Relaxed point defects in CsTcO4 (I41/a)

Each is one defect in a periodic cell, named by the atoms that it adds and removes. Nearby atoms may have rearranged, and its site needn't be the most stable one. Unless it was free, the lattice is the bulk crystal's, which may come from another functional.

F in place of one O atom (Cs10FO39Tc10, charge +1), loosely relaxed in r2SCAN:
60
Lattice="8.9875 2.9958 -7.1127 -2.9958 8.9875 -7.1127 8.9875 2.9958 7.1127" pbc="T T T"
O 8.587 11.745 -11.473
O 6.594 9.329 -9.628
Cs 9.024 7.551 -8.83
Tc 5.968 10.637 -8.724
O 7.434 4.967 -7.986
O 4.554 10.14 -7.899
O 10.619 10.058 -7.944
O 7.131 11.198 -7.591
O 10.729 7.084 -6.287
O 4.67 7.152 -6.332
O 1.307 7.823 -6.349
O 7.34 8.009 -6.308
O 10.52 13.061 -6.286
O 13.211 13.89 -6.313
Cs 3.147 4.619 -5.415
Cs 2.818 10.362 -5.406
Cs 8.987 4.482 -5.339
Tc -0.007 7.402 -5.337
Tc 12.084 7.467 -5.317
Tc 5.995 7.587 -5.339
Cs 9.157 10.306 -5.281
Tc 11.872 13.49 -5.328
O 5.472 2.854 -4.355
O 0.45 6.067 -4.368
O 6.405 6.253 -4.352
O 5.546 8.933 -4.382
O 12.492 6.116 -4.35
O 11.69 8.806 -4.327
O 12.296 12.157 -4.343
F 6.668 12.135 -4.211
O 2.17 2.521 -3.12
O 3.407 6.148 -2.778
O 2.572 8.832 -2.765
O 14.617 8.918 -2.755
O 9.392 12.016 -2.756
O 8.562 2.931 -2.669
O 9.441 6.101 -2.734
O 8.431 8.706 -2.624
Tc 2.822 1.429 -1.957
Tc 15.184 7.513 -1.962
Cs 5.974 4.531 -1.821
Cs 11.976 4.454 -1.811
Tc 2.979 7.482 -1.797
Cs 11.998 10.488 -1.777
Tc 9.008 7.389 -1.697
Cs 5.954 10.367 -1.695
O 4.096 2.155 -1.083
O 13.901 6.794 -1.097
O 1.581 0.971 -0.876
O 4.308 7.889 -0.8
O 10.393 7.871 -0.814
O 7.79 6.851 -0.616
O 4.44 4.888 0.821
O 7.62 9.968 0.831
O 7.78 3.937 0.902
O 10.201 5.141 0.929
Cs 5.844 7.637 1.837
Tc 8.982 4.534 1.897
O 8.348 5.792 2.797
O 6.85 3.422 3.99

F in place of one O atom (Cs10FO39Tc10, charge -1), loosely relaxed in r2SCAN:
60
Lattice="8.9875 2.9958 -7.1127 -2.9958 8.9875 -7.1127 8.9875 2.9958 7.1127" pbc="T T T"
O 8.439 11.846 -11.471
O 6.423 9.095 -10.012
O 5.491 11.749 -9.908
Tc 6.024 10.406 -8.989
Cs 8.962 7.501 -8.911
O 7.42 10.841 -8.108
O 4.773 9.933 -7.922
O 10.718 9.95 -7.912
O 7.244 5.071 -7.782
O 10.789 12.932 -6.368
O 4.661 6.886 -6.287
O 10.581 6.957 -6.278
O 1.302 8.109 -6.326
O 13.385 13.97 -6.306
O 7.237 7.989 -6.24
Cs 8.836 10.655 -5.387
Tc 12.061 13.451 -5.35
Cs 2.84 4.297 -5.275
Cs 8.975 4.485 -5.317
Tc 5.95 7.394 -5.282
Tc 11.907 7.502 -5.341
Tc 0.034 7.557 -5.318
Cs 3.182 10.632 -5.282
F 6.098 11.673 -4.81
O 5.528 2.768 -4.377
O 12.485 6.214 -4.373
O 12.551 12.151 -4.352
O 6.507 6.073 -4.345
O 0.625 6.321 -4.296
O 11.41 8.801 -4.345
O 5.4 8.635 -4.241
O 3.537 6.186 -2.779
O 9.523 6.224 -2.833
O 2.448 8.782 -2.777
O 8.541 8.864 -2.826
O 14.442 8.786 -2.699
O 9.479 12.16 -2.71
O 2.465 2.777 -2.602
Tc 9.001 7.53 -1.854
Cs 6.052 10.528 -1.853
Tc 3.009 7.489 -1.803
Cs 11.982 10.484 -1.767
Tc 3.037 1.463 -1.669
Cs 6.038 4.463 -1.703
Cs 11.938 4.497 -1.713
Tc 14.965 7.507 -1.682
O 7.655 7.029 -0.929
O 4.4 1.961 -0.758
O 4.317 8.036 -0.843
O 10.282 7.996 -0.815
O 13.646 6.959 -0.733
O 1.781 0.929 -0.63
O 4.168 5.037 0.73
O 7.746 9.938 0.833
O 7.401 4.318 1.111
O 10.554 4.558 1.133
Cs 6.095 7.301 1.711
Tc 8.956 4.645 1.836
O 8.823 6.23 2.527
O 6.566 3.224 4.469
